Relaxed crystal structures

Hg2CoPt3Se6 (P-3m1), relaxed in r2SCAN:
{"group": "P-3m1", "cell": {"a": 7.27, "c": 5.419}, "sites": [["Hg", "2d", "1/3", "2/3", 0.3521], ["Co", "1a", 0, 0, 0], ["Pt", "3e", 0.5, 0, 0], ["Se", "6i", 0.1665, 0.8335, 0.7647]]}

CoFe2Se4 (C2/m), relaxed in r2SCAN:
{"group": "I2/m", "cell": {"a": 7.06, "b": 3.312, "c": 11.95, "beta": 77.78}, "sites": [["Co", "2a", 0, 0, 0], ["Fe", "4i", 0.9034, 0, 0.2316], ["Se", "4i", 0.3773, 0, 0.3807], ["Se", "4i", 0.3529, 0, 0.8821]]}

CoFe2Se4 (C2/m), no spin, relaxed in r2SCAN:
{"group": "I2/m", "cell": {"a": 6.795, "b": 3.326, "c": 11.242, "beta": 79.48}, "sites": [["Co", "2a", 0, 0, 0], ["Fe", "4i", 0.9095, 0, 0.2295], ["Se", "4i", 0.3739, 0, 0.3726], ["Se", "4i", 0.3412, 0, 0.8764]]}

Co3FeSe4S4 (R3), relaxed in r2SCAN:
{"group": "R3", "cell": {"a": 8.025, "c": 9.856}, "sites": [["Fe", "3a", 0, 0, 0.991], ["Co", "9b", 0.1543, 0.3271, 0.3352], ["S", "3a", 0, 0, 0.3864], ["S", "9b", 0.681, 0.5858, 0.2055], ["Se", "3a", 0, 0, 0.6157], ["Se", "9b", 0.9906, 0.7484, 0.1247]]}

CuCoMnSe4 (Imma), relaxed in r2SCAN:
{"group": "Imma", "cell": {"a": 7.206, "b": 7.193, "c": 10.176}, "sites": [["Cu", "4e", 0, 0.25, 0.1273], ["Mn", "4b", 0, 0, 0.5], ["Co", "4d", 0.25, 0.25, 0.75], ["Se", "8h", 0, 0.9727, 0.2553], ["Se", "8i", 0.2616, 0.25, 0.9858]]}

Co3MnSe8 (R-3), relaxed in r2SCAN:
{"group": "R-3", "cell": {"a": 8.564, "c": 10.345}, "sites": [["Mn", "3a", 0, 0, 0], ["Co", "9e", 0.5, 0, 0], ["Se", "6c", 0, 0, 0.3828], ["Se", "18f", 0.6776, 0.6021, 0.1985]]}

CdCoMnSe4 (Imma), relaxed in r2SCAN:
{"group": "Imma", "cell": {"a": 7.424, "b": 7.441, "c": 10.99}, "sites": [["Cd", "4e", 0, 0.25, 0.1208], ["Mn", "4b", 0, 0, 0.5], ["Co", "4d", 0.25, 0.25, 0.75], ["Se", "8h", 0, 0.9627, 0.2592], ["Se", "8i", 0.2708, 0.25, 0.9695]]}

Co3FeSe8 (R-3), relaxed in r2SCAN:
{"group": "R-3", "cell": {"a": 8.275, "c": 10.178}, "sites": [["Fe", "3a", 0, 0, 0], ["Co", "9e", 0.5, 0, 0], ["Se", "6c", 0, 0, 0.3815], ["Se", "18f", 0.6736, 0.5828, 0.2084]]}
